Relaxed structures from a DFT study of the reaction O-Si(OEt)3* + H2O → O-Si(OH)(OEt)2* + EtOH (co-reactant's ligand exchange; following O-H* + Si(OEt)4 → O-Si(OEt)3* + EtOH; the grafted Si is bonded to one O of the surface) on amorphous InGaZnO4 with 6.9 OH per nm²

They can include metastable forms and reference structures, such as a clean host or a free molecule. Learned potentials proposed many of the starting structures, and made any amorphous part.

A slab (C6Ga12H28In12O58SiZn12), relaxed in r2SCAN+rVV10 with the first 49 atoms held:
129
Lattice="10.829 0 0 0.3179 10.7511 0 0 0 27.5" pbc="T T F"
H 6.159 1.301 6.038
H 9.985 6.903 6
O 6.706 1.677 6.732
H 1.831 8.44 6.737
O 10.09 6.826 6.95
O 8.868 9.608 7.05
H 6.772 5.285 7.134
O 2.513 8.651 7.381
H 3.297 10.146 7.561
Zn 3.717 7.121 7.902
Zn 6.086 3.032 8.03
O 6.423 4.947 7.963
O 2.601 5.678 8.016
In 7.698 0.346 8.124
Zn 0.766 6.134 8.088
Ga 9.493 8.29 8.071
O 3.888 10.652 8.162
O 5.386 7.717 8.442
O 4.489 2.702 9.114
O 0.259 7.92 9.051
O 1.716 3.176 9.243
Zn 1.709 9.127 9.236
Ga 4.83 9.322 9.173
O 7.258 2.042 9.269
In 2.622 1.39 9.402
H 9.552 5.044 9.396
O 10.501 5.272 9.447
O 6.345 10.305 9.376
O 8.415 7.617 9.45
In 3.377 4.463 9.578
In 6.727 6.307 9.645
O 9.246 10.389 9.787
O 0.994 0.127 9.881
O 3.435 8.629 10.243
In 5.629 1.426 10.6
O 8.09 4.944 10.619
O 4.987 5.459 10.582
Ga 10.218 0.599 10.681
O 9.913 2.411 10.734
Zn 8.079 2.971 10.749
In 10.23 7.105 10.838
In 7.68 9.351 10.783
In 0.573 3.853 10.89
O 3.678 0.929 11.12
O 2.184 5.177 11.183
Zn 4.381 7.154 11.381
O 6.287 7.765 11.385
O 6.467 2.804 11.964
Zn 2.419 8.977 11.968
O 0.561 8.505 11.884
O 6.585 0.078 11.969
O 1.542 2.362 12.118
O 10.399 5.537 12.211
Zn 5.674 4.573 12.293
Ga 8.681 4.972 12.439
O 9.968 0.341 12.523
O 8.762 8.315 12.463
Ga 2.899 1.196 12.866
O 3.306 7.32 12.906
Ga 7.108 7.531 13.065
Ga 10.279 9.337 13.095
O 8.905 3.294 13.203
O 7.183 5.709 13.213
In 2.319 5.424 13.281
O 3.051 10.111 13.316
In 10.752 2.178 13.442
In 6.554 1.269 13.595
O 4.273 4.607 13.669
O 4.457 1.652 13.884
Zn 4.107 8.626 14.142
O 6.014 8.469 14.182
O 1.63 1.332 14.451
O 0.973 4.069 14.522
Ga 4.74 3.238 14.775
O 10.806 9.595 14.84
O 1.376 6.579 14.854
O 7.475 0.015 15.008
O 6.611 2.94 15.02
Ga 8.412 3.375 15.017
Zn 1.877 10.287 15.175
H 1.887 7.278 15.309
O 9.75 2.123 15.448
O 9.138 4.966 15.521
Ga 7.012 9.201 15.55
Ga 0.22 5.364 15.742
O 8.322 7.93 15.683
O 2.948 8.724 15.743
Zn 9.242 0.32 15.759
In 1.486 2.557 16.089
O 3.608 3.193 16.274
Zn 10.247 8.449 16.313
H 3.475 8.909 16.529
Ga 8.511 6.343 16.615
H 3.653 3.99 16.818
H 4.309 6.582 16.917
O 5.837 9.382 16.923
O 1.401 0.672 17.012
O 10.347 6.676 16.97
O 0.953 4.27 17.192
O 9.935 10.079 17.389
H 0.634 0.433 17.552
H 6.549 1.153 17.703
O 7.261 5.698 17.708
H 2.934 5.951 17.848
H 4.092 0.839 17.906
C 3.987 6.24 17.904
H 9.151 9.922 17.943
H 0.429 4.293 17.999
H 5.807 2.657 18.233
H 4.595 5.373 18.18
H 6.745 6.38 18.162
C 6.005 1.624 18.527
Si 6.051 9.189 18.496
H 3.54 8.204 18.697
C 4.706 0.897 18.809
O 7.663 9.194 18.819
C 4.164 7.334 18.939
O 5.54 7.725 19.034
O 5.233 10.322 19.321
H 6.645 1.635 19.412
H 9.798 7.744 19.467
H 4.128 1.422 19.573
H 3.855 6.984 19.926
H 8.361 6.835 19.957
C 8.982 7.701 20.192
C 8.166 8.971 20.153
H 8.775 9.84 20.415
H 7.329 8.924 20.857
H 9.411 7.563 21.187

A slab (C6Ga12H28In12O58SiZn12), relaxed in r2SCAN+rVV10 with the first 49 atoms held:
129
Lattice="10.829 0 0 0.3179 10.7511 0 0 0 27.5" pbc="T T F"
H 6.159 1.301 6.038
H 9.985 6.903 6
O 6.706 1.677 6.732
H 1.831 8.44 6.737
O 10.09 6.826 6.95
O 8.868 9.608 7.05
H 6.772 5.285 7.134
O 2.513 8.651 7.381
H 3.297 10.146 7.561
Zn 3.717 7.121 7.902
Zn 6.086 3.032 8.03
O 6.423 4.947 7.963
O 2.601 5.678 8.016
In 7.698 0.346 8.124
Zn 0.766 6.134 8.088
Ga 9.493 8.29 8.071
O 3.888 10.652 8.162
O 5.386 7.717 8.442
O 4.489 2.702 9.114
O 0.259 7.92 9.051
O 1.716 3.176 9.243
Zn 1.709 9.127 9.236
Ga 4.83 9.322 9.173
O 7.258 2.042 9.269
In 2.622 1.39 9.402
H 9.552 5.044 9.396
O 10.501 5.272 9.447
O 6.345 10.305 9.376
O 8.415 7.617 9.45
In 3.377 4.463 9.578
In 6.727 6.307 9.645
O 9.246 10.389 9.787
O 0.994 0.127 9.881
O 3.435 8.629 10.243
In 5.629 1.426 10.6
O 8.09 4.944 10.619
O 4.987 5.459 10.582
Ga 10.218 0.599 10.681
O 9.913 2.411 10.734
Zn 8.079 2.971 10.749
In 10.23 7.105 10.838
In 7.68 9.351 10.783
In 0.573 3.853 10.89
O 3.678 0.929 11.12
O 2.184 5.177 11.183
Zn 4.381 7.154 11.381
O 6.287 7.765 11.385
O 6.467 2.804 11.964
Zn 2.419 8.977 11.968
O 0.562 8.504 11.884
O 6.584 0.077 11.969
O 1.543 2.363 12.117
O 10.399 5.537 12.211
Zn 5.674 4.572 12.294
Ga 8.681 4.973 12.439
O 9.968 0.342 12.523
O 8.763 8.315 12.462
Ga 2.898 1.196 12.865
O 3.307 7.32 12.907
Ga 7.108 7.531 13.067
Ga 10.279 9.337 13.093
O 8.905 3.296 13.204
O 7.183 5.709 13.215
In 2.321 5.424 13.281
O 3.051 10.112 13.316
In 10.753 2.18 13.44
In 6.554 1.268 13.594
O 4.273 4.606 13.672
O 4.457 1.65 13.882
Zn 4.108 8.631 14.139
O 6.014 8.466 14.189
O 1.631 1.332 14.449
O 0.977 4.069 14.521
Ga 4.74 3.235 14.776
O 10.807 9.596 14.837
O 1.375 6.58 14.851
O 7.476 0.01 15.002
O 6.613 2.938 15.021
Ga 8.413 3.376 15.017
Zn 1.875 10.288 15.176
H 1.887 7.278 15.307
O 9.753 2.125 15.448
O 9.142 4.966 15.525
Ga 7.023 9.194 15.551
Ga 0.222 5.362 15.742
O 8.327 7.913 15.665
O 2.953 8.73 15.743
Zn 9.237 0.324 15.751
In 1.487 2.554 16.087
O 3.61 3.18 16.277
Zn 10.249 8.447 16.307
H 3.475 8.916 16.532
Ga 8.518 6.342 16.623
H 3.658 3.973 16.826
H 4.312 6.583 16.821
O 1.401 0.668 17.011
O 10.355 6.678 16.973
O 5.887 9.371 16.954
O 0.952 4.265 17.192
O 9.932 10.081 17.375
H 0.627 0.427 17.54
H 6.622 1.081 17.719
O 7.306 5.683 17.747
H 2.929 5.921 17.721
C 3.979 6.218 17.797
H 4.17 0.781 17.993
H 0.428 4.286 17.998
H 9.181 9.914 17.966
H 4.594 5.353 18.065
H 6.757 6.349 18.184
H 5.898 2.59 18.262
Si 6.099 9.104 18.516
C 6.104 1.558 18.556
H 3.53 8.171 18.621
O 7.709 8.984 18.845
C 4.812 0.835 18.878
C 4.136 7.288 18.859
O 5.512 7.652 19.002
H 6.767 1.574 19.424
H 10.024 7.75 19.363
O 5.353 10.258 19.38
H 4.261 1.359 19.662
H 3.795 6.918 19.83
H 10.116 9.396 20.012
C 8.155 8.498 20.131
C 9.661 8.414 20.151
H 7.713 7.512 20.301
H 7.785 9.176 20.907
H 9.991 8.018 21.114

A slab (C6Ga12H28In12O58SiZn12), relaxed in r2SCAN+rVV10 with the first 49 atoms held:
129
Lattice="10.829 0 0 0.3179 10.7511 0 0 0 27.5" pbc="T T F"
H 6.159 1.301 6.038
H 9.985 6.903 6
O 6.706 1.677 6.732
H 1.831 8.44 6.737
O 10.09 6.826 6.95
O 8.868 9.608 7.05
H 6.772 5.285 7.134
O 2.513 8.651 7.381
H 3.297 10.146 7.561
Zn 3.717 7.121 7.902
Zn 6.086 3.032 8.03
O 6.423 4.947 7.963
O 2.601 5.678 8.016
In 7.698 0.346 8.124
Zn 0.766 6.134 8.088
Ga 9.493 8.29 8.071
O 3.888 10.652 8.162
O 5.386 7.717 8.442
O 4.489 2.702 9.114
O 0.259 7.92 9.051
O 1.716 3.176 9.243
Zn 1.709 9.127 9.236
Ga 4.83 9.322 9.173
O 7.258 2.042 9.269
In 2.622 1.39 9.402
H 9.552 5.044 9.396
O 10.501 5.272 9.447
O 6.345 10.305 9.376
O 8.415 7.617 9.45
In 3.377 4.463 9.578
In 6.727 6.307 9.645
O 9.246 10.389 9.787
O 0.994 0.127 9.881
O 3.435 8.629 10.243
In 5.629 1.426 10.6
O 8.09 4.944 10.619
O 4.987 5.459 10.582
Ga 10.218 0.599 10.681
O 9.913 2.411 10.734
Zn 8.079 2.971 10.749
In 10.23 7.105 10.838
In 7.68 9.351 10.783
In 0.573 3.853 10.89
O 3.678 0.929 11.12
O 2.184 5.177 11.183
Zn 4.381 7.154 11.381
O 6.287 7.765 11.385
O 6.467 2.804 11.964
Zn 2.419 8.977 11.968
O 0.561 8.506 11.883
O 6.586 0.078 11.969
O 1.542 2.364 12.12
O 10.399 5.536 12.21
Zn 5.674 4.573 12.293
Ga 8.681 4.972 12.439
O 9.969 0.342 12.523
O 8.763 8.315 12.462
Ga 2.899 1.196 12.865
O 3.305 7.32 12.905
Ga 7.108 7.532 13.067
Ga 10.278 9.337 13.094
O 8.907 3.297 13.207
O 7.183 5.71 13.213
In 2.315 5.425 13.28
O 3.051 10.113 13.316
In 10.754 2.178 13.445
In 6.556 1.267 13.596
O 4.27 4.607 13.668
O 4.458 1.65 13.882
Zn 4.108 8.627 14.141
O 6.015 8.473 14.181
O 1.633 1.335 14.454
O 0.97 4.068 14.527
Ga 4.742 3.237 14.77
O 1.357 6.584 14.84
O 10.804 9.597 14.839
O 7.474 0.015 15.013
O 6.613 2.94 15.017
Ga 8.414 3.373 15.02
Zn 1.875 10.29 15.172
H 1.87 7.288 15.288
O 9.752 2.121 15.451
O 9.135 4.961 15.539
Ga 7.013 9.198 15.553
Ga 0.219 5.366 15.748
O 8.326 7.927 15.67
O 2.928 8.711 15.725
Zn 9.241 0.319 15.763
In 1.488 2.56 16.092
O 3.617 3.187 16.275
Zn 10.25 8.447 16.31
H 3.428 8.87 16.534
Ga 8.506 6.348 16.619
H 3.667 3.974 16.829
O 5.843 9.37 16.93
O 1.407 0.673 17.015
O 10.343 6.677 16.976
O 0.987 4.288 17.191
O 9.94 10.076 17.39
H 4.3 7.058 17.51
H 0.639 0.433 17.553
H 6.643 1.118 17.628
O 7.226 5.731 17.697
H 4.189 0.909 17.938
H 9.16 9.914 17.948
H 0.487 4.325 18.012
H 5.99 2.658 18.179
H 6.771 6.424 18.197
C 6.157 1.619 18.471
Si 6.064 9.191 18.504
C 4.273 7.16 18.603
H 2.147 7.444 18.684
H 3.059 8.963 18.655
C 4.841 0.95 18.816
O 7.68 9.143 18.817
H 4.252 6.152 19.027
O 5.505 7.745 19.044
C 3.053 7.941 19.044
H 6.833 1.608 19.329
O 5.328 10.374 19.337
H 9.925 7.874 19.46
H 4.319 1.51 19.595
H 8.566 6.829 19.898
H 3.011 8.008 20.132
C 9.106 7.738 20.169
C 8.18 8.931 20.153
H 8.707 9.843 20.453
H 7.343 8.788 20.842
H 9.531 7.607 21.167

A slab (C6Ga12H28In12O58SiZn12), relaxed in r2SCAN+rVV10 with the first 49 atoms held:
129
Lattice="10.829 0 0 0.3179 10.7511 0 0 0 27.5" pbc="T T F"
H 6.159 1.301 6.038
H 9.985 6.903 6
O 6.706 1.677 6.732
H 1.832 8.44 6.737
O 10.09 6.826 6.95
O 8.868 9.608 7.05
H 6.772 5.285 7.134
O 2.513 8.651 7.381
H 3.297 10.146 7.561
Zn 3.717 7.121 7.902
Zn 6.086 3.032 8.03
O 6.423 4.947 7.963
O 2.601 5.678 8.016
In 7.698 0.346 8.124
Zn 0.766 6.134 8.088
Ga 9.493 8.29 8.071
O 3.888 10.652 8.162
O 5.386 7.717 8.442
O 4.489 2.702 9.114
O 0.259 7.92 9.051
O 1.716 3.176 9.243
Zn 1.709 9.127 9.236
Ga 4.83 9.322 9.173
O 7.258 2.042 9.269
In 2.622 1.39 9.402
H 9.552 5.044 9.396
O 10.501 5.272 9.447
O 8.415 7.617 9.45
O 6.345 10.305 9.376
In 3.377 4.463 9.578
In 6.727 6.307 9.645
O 9.246 10.39 9.787
O 0.994 0.127 9.881
O 3.435 8.628 10.243
In 5.629 1.426 10.6
O 8.09 4.944 10.619
O 4.987 5.459 10.582
Ga 10.218 0.599 10.681
O 9.913 2.411 10.734
Zn 8.079 2.971 10.749
In 10.23 7.105 10.838
In 7.68 9.351 10.783
In 0.573 3.853 10.89
O 3.678 0.929 11.12
O 2.184 5.177 11.183
Zn 4.381 7.154 11.381
O 6.286 7.765 11.385
O 6.467 2.804 11.964
Zn 2.419 8.978 11.968
O 0.561 8.506 11.884
O 6.585 0.078 11.969
O 1.541 2.362 12.117
O 10.4 5.536 12.209
Zn 5.674 4.572 12.292
Ga 8.681 4.973 12.438
O 9.967 0.341 12.523
O 8.762 8.314 12.463
Ga 2.898 1.196 12.866
O 3.306 7.321 12.905
Ga 7.106 7.53 13.065
Ga 10.278 9.336 13.095
O 8.905 3.296 13.203
O 7.183 5.71 13.212
In 2.32 5.425 13.281
O 3.052 10.111 13.316
In 10.751 2.178 13.442
In 6.553 1.268 13.597
O 4.273 4.607 13.668
O 4.456 1.652 13.885
Zn 4.107 8.629 14.142
O 6.015 8.468 14.184
O 1.629 1.332 14.451
O 0.974 4.07 14.521
Ga 4.74 3.239 14.775
O 10.806 9.595 14.84
O 1.379 6.58 14.853
O 7.475 0.013 15.008
O 6.611 2.939 15.02
Ga 8.412 3.376 15.017
Zn 1.876 10.287 15.176
H 1.889 7.279 15.31
O 9.749 2.123 15.447
O 9.139 4.967 15.524
Ga 7.011 9.201 15.554
Ga 0.223 5.365 15.743
O 8.32 7.931 15.696
O 2.949 8.727 15.745
Zn 9.242 0.32 15.756
In 1.487 2.557 16.088
O 3.606 3.196 16.273
Zn 10.249 8.45 16.317
H 3.478 8.915 16.529
Ga 8.516 6.342 16.624
H 3.646 3.996 16.812
H 4.266 6.597 16.925
O 5.828 9.386 16.92
O 1.396 0.672 17.011
O 10.353 6.677 16.97
O 0.953 4.269 17.193
O 9.937 10.083 17.389
H 0.625 0.434 17.546
O 7.28 5.696 17.729
H 6.5 1.199 17.774
H 4.05 0.796 17.883
H 2.95 5.909 17.899
C 3.998 6.224 17.916
H 9.151 9.931 17.942
H 0.42 4.286 17.993
H 4.639 5.367 18.145
H 6.761 6.38 18.179
H 5.685 2.671 18.289
Si 6.039 9.19 18.494
C 5.91 1.643 18.581
C 4.628 0.869 18.809
H 3.542 8.16 18.771
O 7.649 9.234 18.822
C 4.19 7.298 18.969
O 5.561 7.713 19.027
O 5.186 10.298 19.318
H 6.515 1.668 19.49
H 9.829 7.846 19.47
H 4.003 1.365 19.555
H 8.417 6.887 19.935
H 3.925 6.917 19.959
C 9.008 7.769 20.186
C 8.154 9.014 20.155
H 8.735 9.899 20.428
H 7.317 8.935 20.856
H 9.434 7.631 21.183

A slab (C6Ga12H28In12O58SiZn12), relaxed in r2SCAN+rVV10 with the first 49 atoms held:
129
Lattice="10.829 0 0 0.3179 10.7511 0 0 0 30" pbc="T T F"
H 6.159 1.301 6.038
H 9.985 6.903 6
O 6.706 1.677 6.732
H 1.831 8.44 6.737
O 10.09 6.826 6.95
O 8.868 9.608 7.05
H 6.772 5.285 7.134
O 2.513 8.651 7.381
H 3.297 10.146 7.561
Zn 3.717 7.121 7.902
Zn 6.086 3.032 8.03
O 6.423 4.947 7.963
O 2.601 5.678 8.016
In 7.698 0.346 8.124
Zn 0.766 6.134 8.088
Ga 9.493 8.29 8.071
O 3.888 10.652 8.162
O 5.386 7.717 8.442
O 4.489 2.702 9.114
O 0.259 7.92 9.051
O 1.716 3.176 9.243
Zn 1.709 9.127 9.236
Ga 4.83 9.322 9.173
O 7.258 2.042 9.269
In 2.622 1.39 9.402
H 9.552 5.044 9.396
O 10.501 5.272 9.447
O 6.345 10.305 9.376
O 8.415 7.617 9.45
In 3.377 4.463 9.578
In 6.727 6.307 9.645
O 9.246 10.389 9.787
O 0.994 0.127 9.881
O 3.435 8.629 10.243
In 5.629 1.426 10.6
O 8.09 4.944 10.619
O 4.987 5.459 10.582
Ga 10.218 0.599 10.681
O 9.913 2.411 10.734
Zn 8.079 2.971 10.749
In 10.23 7.105 10.838
In 7.68 9.351 10.783
In 0.573 3.853 10.89
O 3.678 0.929 11.12
O 2.184 5.177 11.183
Zn 4.381 7.154 11.381
O 6.287 7.765 11.385
O 6.467 2.804 11.964
Zn 2.419 8.977 11.968
O 0.561 8.505 11.884
O 6.585 0.078 11.969
O 1.542 2.362 12.117
O 10.399 5.536 12.21
Zn 5.674 4.572 12.292
Ga 8.681 4.973 12.439
O 9.969 0.341 12.523
O 8.763 8.315 12.462
Ga 2.899 1.196 12.866
O 3.306 7.32 12.906
Ga 7.108 7.531 13.066
Ga 10.279 9.337 13.094
O 8.905 3.294 13.203
O 7.183 5.71 13.213
In 2.32 5.424 13.281
O 3.051 10.111 13.316
In 10.753 2.179 13.441
In 6.553 1.268 13.596
O 4.272 4.607 13.668
O 4.457 1.653 13.884
Zn 4.106 8.627 14.142
O 6.014 8.47 14.182
O 1.631 1.333 14.451
O 0.973 4.069 14.52
Ga 4.74 3.239 14.775
O 10.807 9.595 14.839
O 1.375 6.579 14.852
O 7.475 0.015 15.009
O 6.611 2.94 15.02
Ga 8.412 3.374 15.016
Zn 1.877 10.287 15.175
H 1.887 7.277 15.308
O 9.751 2.124 15.448
O 9.138 4.967 15.519
Ga 7.012 9.201 15.551
Ga 0.219 5.363 15.741
O 8.322 7.929 15.68
O 2.948 8.724 15.743
Zn 9.243 0.32 15.757
In 1.485 2.557 16.088
O 3.607 3.195 16.274
Zn 10.248 8.448 16.313
H 3.477 8.908 16.529
Ga 8.511 6.343 16.614
H 3.65 3.993 16.816
H 4.3 6.583 16.926
O 5.837 9.378 16.924
O 1.4 0.671 17.01
O 10.347 6.675 16.969
O 0.952 4.269 17.191
O 9.937 10.079 17.388
H 0.632 0.431 17.55
H 6.545 1.151 17.699
O 7.263 5.696 17.707
H 4.088 0.833 17.908
H 2.927 5.955 17.863
C 3.981 6.242 17.915
H 9.153 9.922 17.941
H 0.428 4.292 17.997
H 5.801 2.655 18.227
H 4.588 5.374 18.189
H 6.748 6.378 18.164
C 6.002 1.623 18.523
Si 6.053 9.187 18.497
H 3.542 8.208 18.71
C 4.705 0.895 18.81
O 7.666 9.193 18.816
C 4.165 7.336 18.948
O 5.542 7.724 19.037
O 5.236 10.32 19.323
H 6.643 1.638 19.408
H 9.821 7.767 19.464
H 4.128 1.42 19.575
H 8.392 6.842 19.948
H 3.86 6.986 19.937
C 8.173 8.975 20.149
C 9.003 7.714 20.187
H 8.773 9.85 20.411
H 7.338 8.918 20.854
H 9.431 7.578 21.182

A slab (C6Ga12H30In12O59SiZn12), relaxed in r2SCAN+rVV10 with the first 49 atoms held:
132
Lattice="10.829 0 0 0.3179 10.7511 0 0 0 30" pbc="T T F"
H 6.159 1.301 6.038
H 9.985 6.903 6
O 6.706 1.677 6.732
H 1.831 8.44 6.737
O 10.09 6.826 6.95
O 8.868 9.608 7.05
H 6.772 5.285 7.134
O 2.513 8.651 7.381
H 3.297 10.146 7.561
Zn 3.717 7.121 7.902
Zn 6.086 3.032 8.03
O 6.423 4.947 7.963
O 2.601 5.678 8.016
In 7.698 0.346 8.124
Zn 0.766 6.134 8.088
Ga 9.493 8.29 8.071
O 3.888 10.652 8.162
O 5.386 7.717 8.442
O 4.489 2.702 9.114
O 0.259 7.92 9.051
O 1.716 3.176 9.243
Zn 1.709 9.127 9.236
Ga 4.83 9.322 9.173
O 7.258 2.042 9.269
In 2.622 1.39 9.402
H 9.552 5.044 9.396
O 10.501 5.272 9.447
O 6.345 10.305 9.376
O 8.415 7.617 9.45
In 3.377 4.463 9.578
In 6.727 6.307 9.645
O 9.246 10.389 9.787
O 0.994 0.127 9.881
O 3.435 8.629 10.243
In 5.629 1.426 10.6
O 8.09 4.944 10.619
O 4.987 5.459 10.582
Ga 10.218 0.599 10.681
O 9.913 2.411 10.734
Zn 8.079 2.971 10.749
In 10.23 7.105 10.838
In 7.68 9.351 10.783
In 0.573 3.853 10.89
O 3.678 0.929 11.12
O 2.184 5.177 11.183
Zn 4.381 7.154 11.381
O 6.287 7.765 11.385
O 6.467 2.804 11.964
Zn 2.419 8.977 11.968
O 0.568 8.493 11.89
O 6.603 0.085 11.977
O 1.537 2.354 12.1
O 10.379 5.516 12.206
Zn 5.682 4.578 12.297
O 9.965 0.335 12.52
Ga 8.673 4.926 12.484
O 8.768 8.318 12.468
Ga 2.905 1.196 12.862
O 3.325 7.325 12.912
Ga 7.114 7.531 13.055
Ga 10.287 9.334 13.094
O 7.176 5.715 13.215
O 8.868 3.263 13.302
In 2.34 5.423 13.271
O 3.068 10.103 13.312
In 10.742 2.188 13.418
In 6.612 1.32 13.579
O 4.274 4.601 13.664
O 4.474 1.628 13.86
Zn 4.141 8.635 14.128
O 6.052 8.48 14.2
O 1.64 1.33 14.424
O 1.012 4.088 14.495
Ga 4.719 3.211 14.755
O 1.41 6.609 14.836
O 10.836 9.604 14.834
O 7.507 0.082 15.049
O 6.59 2.959 14.997
Zn 1.92 10.289 15.147
Ga 8.444 3.362 15.208
H 1.932 7.295 15.299
O 9.194 5.046 15.419
O 9.879 2.122 15.457
Ga 7.038 9.26 15.547
Zn 9.308 0.331 15.75
Ga 0.267 5.383 15.705
O 8.364 8.014 15.733
O 2.992 8.733 15.746
In 1.421 2.536 16.065
O 3.572 3.171 16.25
Zn 10.331 8.484 16.337
Ga 8.603 6.399 16.546
H 3.521 8.943 16.525
H 3.557 4.014 16.721
H 4.349 6.574 16.774
O 5.867 9.412 16.941
O 1.436 0.653 17.008
O 10.414 6.703 16.965
O 0.953 4.274 17.172
H 7.248 2.641 17.297
O 8.02 3.221 17.282
O 9.998 10.112 17.407
H 0.659 0.4 17.529
H 7.676 4.116 17.584
H 6.003 1.13 17.69
O 7.412 5.68 17.693
H 3.037 5.843 17.722
C 4.09 6.142 17.744
H 0.388 4.292 17.95
H 4.719 5.262 17.908
H 9.209 9.955 17.95
H 3.665 0.535 18.211
H 6.826 6.298 18.164
H 5.163 2.524 18.389
Si 6.082 9.104 18.492
C 5.544 1.522 18.604
H 3.651 8.012 18.734
O 7.68 9.227 18.845
C 4.304 7.141 18.861
O 5.677 7.563 18.913
C 4.395 0.624 19.02
H 6.3 1.587 19.39
O 5.156 10.07 19.413
H 9.82 7.772 19.46
H 4.063 6.697 19.83
H 3.882 1.04 19.89
H 8.398 6.857 19.977
C 9.017 7.728 20.199
C 8.194 8.994 20.171
H 8.804 9.863 20.432
H 7.364 8.943 20.883
H 9.463 7.594 21.186

A slab (C6Ga12H30In12O59SiZn12), relaxed in r2SCAN+rVV10 with the first 49 atoms held:
132
Lattice="10.829 0 0 0.3179 10.7511 0 0 0 30" pbc="T T F"
H 6.159 1.301 6.038
H 9.985 6.903 6
O 6.706 1.677 6.732
H 1.831 8.44 6.737
O 10.09 6.826 6.95
O 8.868 9.608 7.05
H 6.772 5.285 7.134
O 2.513 8.651 7.381
H 3.297 10.146 7.561
Zn 3.717 7.121 7.902
Zn 6.086 3.032 8.03
O 6.423 4.947 7.963
O 2.601 5.678 8.016
In 7.698 0.346 8.124
Zn 0.766 6.134 8.088
Ga 9.493 8.29 8.071
O 3.888 10.652 8.162
O 5.386 7.717 8.442
O 4.489 2.702 9.114
O 0.259 7.92 9.051
O 1.716 3.176 9.243
Zn 1.709 9.127 9.236
Ga 4.83 9.322 9.173
O 7.258 2.042 9.269
In 2.622 1.39 9.402
H 9.552 5.044 9.396
O 10.501 5.272 9.447
O 6.345 10.305 9.376
O 8.415 7.617 9.45
In 3.377 4.463 9.578
In 6.727 6.307 9.645
O 9.246 10.389 9.787
O 0.994 0.127 9.881
O 3.435 8.629 10.243
In 5.629 1.426 10.6
O 8.09 4.944 10.619
O 4.987 5.459 10.582
Ga 10.218 0.599 10.681
O 9.913 2.411 10.734
Zn 8.079 2.971 10.749
In 10.23 7.105 10.838
In 7.68 9.351 10.783
In 0.573 3.853 10.89
O 3.678 0.929 11.12
O 2.184 5.177 11.183
Zn 4.381 7.154 11.381
O 6.287 7.765 11.385
O 6.467 2.804 11.964
Zn 2.419 8.977 11.968
O 0.558 8.511 11.881
O 6.579 0.074 11.968
O 1.542 2.358 12.122
O 10.398 5.538 12.21
Zn 5.667 4.569 12.287
Ga 8.679 4.974 12.436
O 9.973 0.347 12.526
O 8.757 8.317 12.474
Ga 2.903 1.187 12.869
O 3.305 7.317 12.906
Ga 7.097 7.53 13.061
Ga 10.277 9.344 13.091
O 8.913 3.301 13.203
O 7.183 5.71 13.217
In 2.311 5.426 13.278
O 3.064 10.098 13.33
In 10.766 2.185 13.461
In 6.549 1.277 13.588
O 4.254 4.589 13.633
O 4.459 1.65 13.879
O 6.013 8.449 14.207
Zn 4.095 8.592 14.18
O 1.639 1.33 14.461
O 0.976 4.056 14.525
Ga 4.728 3.246 14.77
O 1.291 6.589 14.8
O 10.807 9.603 14.84
O 7.513 0.014 14.963
O 6.604 2.945 15.017
Ga 8.403 3.36 15.007
H 1.821 7.295 15.238
Zn 1.907 10.291 15.193
O 9.738 2.123 15.45
O 9.107 4.957 15.543
Ga 7.028 9.229 15.534
Zn 9.266 0.313 15.725
Ga 0.209 5.343 15.735
O 8.333 7.967 15.74
O 2.848 8.641 15.713
In 1.584 2.576 16.097
O 3.643 3.211 16.281
Zn 10.289 8.428 16.286
Ga 8.513 6.351 16.607
H 3.234 8.628 16.604
H 3.788 4.067 16.756
O 5.899 9.566 16.896
O 1.474 0.687 17.029
O 10.338 6.666 16.979
O 0.936 4.267 17.182
O 4.584 5.52 17.168
H 5.552 5.562 17.343
H 4.27 6.423 17.31
O 10.039 10.09 17.376
H 0.674 0.455 17.523
H 6.601 1.257 17.71
H 4.132 0.991 17.779
O 7.223 5.875 17.771
H 0.422 4.284 17.994
H 5.844 2.8 18.107
H 9.383 10.048 18.077
H 1.867 6.869 18.245
O 4.12 8.273 18.252
H 7.027 6.62 18.364
Si 5.474 9.205 18.378
C 6.017 1.785 18.469
H 1.471 8.566 18.575
C 4.699 1.081 18.708
C 1.921 7.662 18.994
H 9.251 7.786 19.109
O 6.567 8.287 19.206
O 5.227 10.528 19.284
H 4.086 1.636 19.421
H 6.594 1.843 19.395
C 3.345 7.921 19.417
H 7.883 9.857 19.566
H 3.794 7.031 19.866
H 1.321 7.35 19.851
C 7.6 8.887 19.997
C 8.79 7.96 20.085
H 3.397 8.741 20.141
H 8.492 6.994 20.495
H 9.55 8.393 20.739
H 7.195 9.098 20.991
